Relaxed surfaces of Cs2GeSi (I-4c2)

Miller indices refer to the conventional cell with roughly a = 11.7 Å, c = 19.0 Å. A slab's termination, or an adsorbate's site, needn't be the most stable one. Unless it was free, the lattice is the bulk crystal's, which may come from another functional.

A (112) slab (32 Cs, 16 Ge and 16 Si atoms), relaxed in r2SCAN with the first 22 atoms held:
64
Lattice="12.3685 0 0 0 16.2339 0 0 0 28.6291" pbc="T T F"
Ge 7.527 6.867 12.071
Cs 9.401 13.044 12.122
Cs 3.174 15.342 12.116
Si 0.722 12.441 12.702
Cs 11.847 0 12.838
Cs 5.654 12.175 12.848
Ge 6.903 15.934 12.788
Cs 2.034 9.009 13.427
Cs 8.23 3.19 13.468
Cs 4.378 2.115 14.315
Cs 4.378 6.002 14.315
Cs 10.563 6.16 14.315
Cs 10.563 10.074 14.315
Cs 0.527 3.19 15.161
Cs 6.722 9.009 15.202
Cs 9.278 0 15.791
Cs 3.103 12.175 15.781
Ge 1.853 15.934 15.841
Si 8.034 12.441 15.927
Cs 11.724 13.044 16.507
Cs 5.582 15.342 16.513
Ge 1.23 6.867 16.558
Cs 3.551 0.91 8.72
Cs 9.837 11.333 8.711
Cs 11.644 0.914 9.139
Cs 5.441 11.254 9.154
Cs 8.696 3.958 9.544
Cs 2.461 8.186 9.568
Si 0.85 4.282 9.709
Ge 7.078 7.772 9.67
Cs 4.61 4.827 10.331
Cs 10.837 7.284 10.354
Si 0.414 13.287 10.448
Ge 6.55 15.032 10.389
Ge 8.582 0.268 10.935
Ge 6.267 1.312 10.898
Si 0.138 10.919 10.923
Si 2.326 11.901 10.975
Si 1.617 2.818 11.494
Ge 7.887 9.373 11.525
Si 11.779 3.779 11.607
Ge 5.526 8.392 11.637
Si 1.331 5.195 11.909
Si 7.422 5.193 16.722
Si 9.343 3.778 17.023
Ge 3.228 8.394 16.996
Si 7.137 2.817 17.135
Ge 0.867 9.372 17.107
Ge 0.176 0.267 17.695
Ge 2.492 1.309 17.732
Si 8.62 10.918 17.705
Si 6.432 11.901 17.655
Si 8.346 13.285 18.181
Ge 2.207 15.029 18.239
Cs 4.148 4.828 18.299
Cs 10.284 7.279 18.275
Si 7.903 4.277 18.922
Ge 1.674 7.77 18.961
Cs 0.06 3.951 19.081
Cs 6.296 8.19 19.062
Cs 9.48 0.91 19.488
Cs 3.321 11.271 19.479
Cs 5.212 0.91 19.907
Cs 11.291 11.323 19.915

A (100) slab (32 Cs, 16 Ge and 16 Si atoms), relaxed in r2SCAN with the first 24 atoms held:
64
Lattice="11.4791 0 0 0 18.665 0 0 0 27.8926" pbc="T T F"
Si 6.388 5.516 12.101
Si 5.091 14.849 12.101
Ge 10.808 8.429 12.172
Ge 0.671 17.762 12.172
Cs 4.365 0 12.451
Cs 10.095 4.666 12.461
Cs 7.114 9.333 12.451
Cs 1.384 13.999 12.461
Cs 2.887 6.982 12.701
Cs 8.593 16.314 12.701
Cs 7.364 2.351 13.93
Cs 4.115 11.683 13.93
Cs 1.625 2.351 13.963
Cs 9.854 11.683 13.963
Cs 8.626 6.982 15.191
Cs 2.853 16.314 15.191
Cs 10.105 0 15.442
Cs 4.356 4.666 15.432
Cs 1.374 9.333 15.442
Cs 7.124 13.999 15.432
Ge 5.068 8.429 15.72
Ge 6.411 17.762 15.72
Si 0.648 5.516 15.792
Si 10.831 14.849 15.792
Cs 4.256 2.199 8.69
Cs 9.942 2.498 8.679
Cs 2.638 10.809 8.679
Cs 8.357 12.555 8.699
Cs 8.512 7.167 9.424
Cs 2.847 16.111 9.42
Cs 7.523 18.242 9.427
Cs 1.802 5.026 9.469
Ge 10.99 17.81 9.892
Si 5.253 5.447 9.974
Ge 0.634 8.263 10.011
Si 6.364 15.001 10.094
Ge 10.548 10.251 10.37
Si 4.877 13.133 10.403
Ge 1.198 0.992 10.473
Si 6.866 3.732 10.512
Ge 10.414 0.874 11.725
Si 4.749 3.828 11.71
Ge 1.192 10.076 11.786
Si 6.862 13.3 11.767
Ge 4.547 0.743 16.106
Si 10.356 3.967 16.126
Ge 6.805 10.206 16.168
Si 0.991 13.16 16.182
Ge 4.541 10.325 17.419
Si 10.352 13.065 17.381
Ge 6.671 0.919 17.523
Si 0.863 3.801 17.489
Si 10.854 5.668 17.799
Si 0.486 14.779 17.918
Ge 5.105 17.595 17.881
Ge 6.229 8.478 18.001
Cs 3.937 14.359 18.424
Cs 2.893 6.779 18.473
Cs 9.696 8.909 18.465
Cs 8.706 16.499 18.468
Cs 3.102 1.477 19.213
Cs 8.862 3.222 19.194
Cs 1.483 11.531 19.202
Cs 7.277 11.831 19.213

A (112) slab (32 Cs, 16 Ge and 16 Si atoms), relaxed in r2SCAN with the first 24 atoms held:
64
Lattice="12.3685 0 0 0 16.2339 0 0 0 27.7828" pbc="T T F"
Si 0.722 12.441 11.856
Ge 6.903 15.934 11.942
Cs 11.847 0 11.991
Cs 5.654 12.175 12.002
Cs 8.23 3.19 12.622
Cs 2.034 9.009 12.581
Cs 4.378 2.115 13.468
Cs 4.378 6.002 13.468
Cs 10.563 6.16 13.468
Cs 10.563 10.074 13.468
Cs 0.527 3.19 14.315
Cs 6.722 9.009 14.356
Cs 9.278 0 14.945
Cs 3.103 12.175 14.935
Ge 1.853 15.934 14.995
Si 8.034 12.441 15.08
Ge 1.23 6.867 15.711
Cs 11.724 13.044 15.661
Cs 5.582 15.342 15.666
Si 7.433 5.241 15.772
Si 7.084 2.876 16.174
Si 9.317 3.793 16.196
Ge 3.217 8.417 16.181
Ge 0.836 9.366 16.164
Cs 11.933 1.038 8.247
Cs 5.611 11.16 8.239
Cs 8.715 4.04 8.701
Cs 2.435 8.153 8.713
Ge 6.85 7.692 8.911
Si 0.649 4.442 9.032
Cs 4.401 4.581 9.266
Cs 10.687 7.583 9.31
Si 0.527 13.254 9.605
Ge 6.601 15.063 9.576
Ge 6.357 1.292 9.846
Si 0.24 10.918 9.978
Ge 8.663 0.359 10.26
Si 2.423 11.845 10.261
Cs 9.483 12.806 10.346
Cs 3.187 15.524 10.519
Si 1.521 2.97 10.761
Ge 7.77 9.263 10.76
Si 11.66 3.849 10.941
Ge 5.403 8.331 10.923
Si 1.181 5.332 11.219
Ge 7.423 6.761 11.239
Ge 0.185 0.188 16.891
Si 6.447 12.008 16.863
Ge 2.501 1.218 17.015
Si 8.634 11.04 16.997
Si 8.38 13.441 17.231
Cs 4.084 4.866 17.334
Cs 10.225 7.302 17.324
Ge 2.243 14.897 17.287
Si 7.781 4.322 18.003
Ge 1.593 7.824 18.104
Cs 0.053 4.069 18.193
Cs 6.285 8.115 18.195
Cs 9.422 1.033 18.597
Cs 3.262 11.191 18.612
Cs 5.407 1.314 19.084
Cs 11.537 10.94 19.083
Cs 7.321 12.554 20.338
Cs 1.169 15.9 20.39

A (001) slab (32 Cs, 16 Ge and 16 Si atoms), relaxed in r2SCAN with the first 36 atoms held:
64
Lattice="11.4791 0 0 0 11.4791 0 0 0 35.045" pbc="T T F"
Cs 1.625 2.887 12.821
Cs 7.364 2.853 12.821
Cs 4.115 8.626 12.821
Cs 9.854 8.593 12.821
Ge 10.383 0.671 14.268
Ge 4.644 5.068 14.268
Ge 6.835 6.411 14.268
Ge 1.096 10.808 14.268
Cs 4.365 1.374 15.172
Cs 10.105 4.365 15.172
Cs 1.374 7.114 15.172
Cs 7.114 10.105 15.172
Ge 0.671 1.096 16.075
Ge 6.411 4.644 16.075
Ge 5.068 6.835 16.075
Ge 10.808 10.383 16.075
Cs 8.593 1.625 17.523
Cs 2.853 4.115 17.523
Cs 8.626 7.364 17.523
Cs 2.887 9.854 17.523
Si 5.091 1.024 18.988
Si 10.831 4.715 18.988
Si 0.648 6.764 18.988
Si 6.388 10.455 18.988
Cs 1.384 1.384 19.838
Cs 7.124 4.356 19.838
Cs 4.356 7.124 19.838
Cs 10.095 10.095 19.838
Si 6.764 0.648 20.688
Si 1.024 5.091 20.688
Si 10.455 6.388 20.688
Si 4.715 10.831 20.688
Cs 4.115 2.853 22.153
Cs 9.854 2.887 22.153
Cs 1.625 8.593 22.153
Cs 7.364 8.626 22.153
Cs 3.165 1.857 8.21
Cs 8.905 3.882 8.21
Cs 2.181 8.153 8.725
Cs 7.921 9.066 8.725
Si 6.483 1.057 9.54
Si 0.744 4.683 9.54
Si 10.694 6.572 9.667
Si 4.954 10.646 9.667
Cs 10.255 0.911 10.781
Cs 4.516 4.829 10.781
Si 4.722 0.956 11.246
Si 10.462 4.783 11.246
Si 0.89 6.232 11.392
Si 6.63 10.986 11.392
Ge 0.957 0.55 23.581
Ge 6.697 5.19 23.581
Ge 4.677 6.725 23.725
Ge 10.417 10.493 23.725
Cs 10.326 6.587 24.194
Cs 4.586 10.631 24.194
Ge 10.642 0.902 25.41
Ge 4.902 4.837 25.41
Ge 6.552 6.841 25.547
Ge 0.813 10.378 25.547
Cs 2.189 2.414 26.382
Cs 7.928 3.326 26.382
Cs 3.184 7.643 26.846
Cs 8.923 9.575 26.846

A (211) slab (48 Cs, 24 Ge and 24 Si atoms), relaxed in r2SCAN with the first 53 atoms held:
96
Lattice="12.3685 0 0 -3.6119 20.0867 0 0 0 32.8544" pbc="T T F"
Si 8.715 10.369 12.439
Ge 7.255 17.006 12.555
Cs 3.103 8.105 12.731
Cs -0.948 13.151 12.836
Si 8.034 8.13 13.034
Ge 6.557 2.078 13.14
Si 6.482 9.978 13.268
Ge -2.733 16.637 13.43
Cs 2.903 11.942 13.477
Cs -0.644 8.418 13.819
Cs 3.749 18.435 13.834
Cs 3.174 3.473 14.147
Cs 7.568 13.491 14.161
Si 1.757 15.318 14.625
Cs 8.437 20.059 14.551
Ge 8.543 1.881 14.747
Si 8.366 9.78 14.765
Ge 6.903 3.848 14.96
Cs -0.091 18.817 15.167
Cs -0.521 3.772 15.254
Si 3.99 14.968 15.473
Ge 6.163 1.482 15.609
Cs 5.582 7.495 15.923
Ge 1.853 6.641 16.194
Ge 2.2 9.179 16.277
Cs 9.278 6.474 16.448
Cs -0.948 11.58 16.391
Cs 5.236 11.516 16.536
Cs 7.369 16.626 16.496
Si 2.106 13.995 16.627
Si 2.437 16.386 16.681
Cs -1.253 15.611 16.997
Si 1.673 1.487 17.388
Ge 0.213 8.123 17.505
Cs 4.818 19.309 17.681
Cs 4.378 4.269 17.786
Si -2.619 19.335 17.983
Ge 8.272 13.282 18.09
Si 11.809 1.096 18.218
Cs 8.23 3.06 18.427
Ge 2.593 7.755 18.38
Cs 9.076 9.553 18.784
Cs 1.07 19.622 18.769
Cs 0.527 4.608 19.111
Cs 4.889 14.678 19.097
Cs 1.395 11.177 19.501
Si 7.084 6.436 19.575
Si 1.324 0.898 19.715
Ge -2.11 13.085 19.697
Ge 8.618 15.053 19.91
Cs 5.236 9.935 20.117
Cs 1.193 14.977 20.204
Si 9.317 6.086 20.423
Ge 1.357 10.902 8.271
Cs 0.647 1.135 8.601
Cs 1.927 7.304 8.629
Cs -1.673 12.449 8.966
Si -0.161 4.321 9.765
Ge 3.303 10.745 9.897
Cs 6.366 8.9 9.951
Ge 1.714 12.755 10.004
Cs 10.715 8.002 10.098
Cs 6.556 12.743 10.293
Si 2.157 3.992 10.382
Ge 0.923 10.432 10.8
Cs 0.017 16.316 10.979
Ge 8.878 15.568 11.187
Cs 9.868 0.529 11.291
Ge -3.132 18.105 11.318
Cs 3.472 0.673 11.416
Cs 5.617 5.084 11.51
Si 0.41 2.963 11.699
Cs 4.009 15.292 11.65
Si 0.696 5.343 11.774
Cs 9.452 4.533 12.243
Ge 7.874 12.661 20.533
Cs 7.288 18.645 20.764
Ge 7.49 0.002 21.045
Ge 3.851 17.548 21.067
Si 7.427 5.077 21.542
Cs -1.395 17.956 21.456
Si 7.786 7.469 21.656
Cs 4.228 6.682 21.848
Cs -0.552 8.56 21.793
Cs 10.18 2.498 21.871
Si 3.523 12.637 21.958
Ge 2.021 18.82 22.285
Si 2.882 10.455 22.867
Cs 6.055 15.035 22.918
Si 1.399 12.312 23.051
Cs -2.055 13.126 23.19
Ge 4.42 18.863 23.23
Cs 6.01 2.069 23.473
Cs 6.432 10.514 23.743
Si 3.455 12.277 24.337
Cs 2.449 15.745 24.293
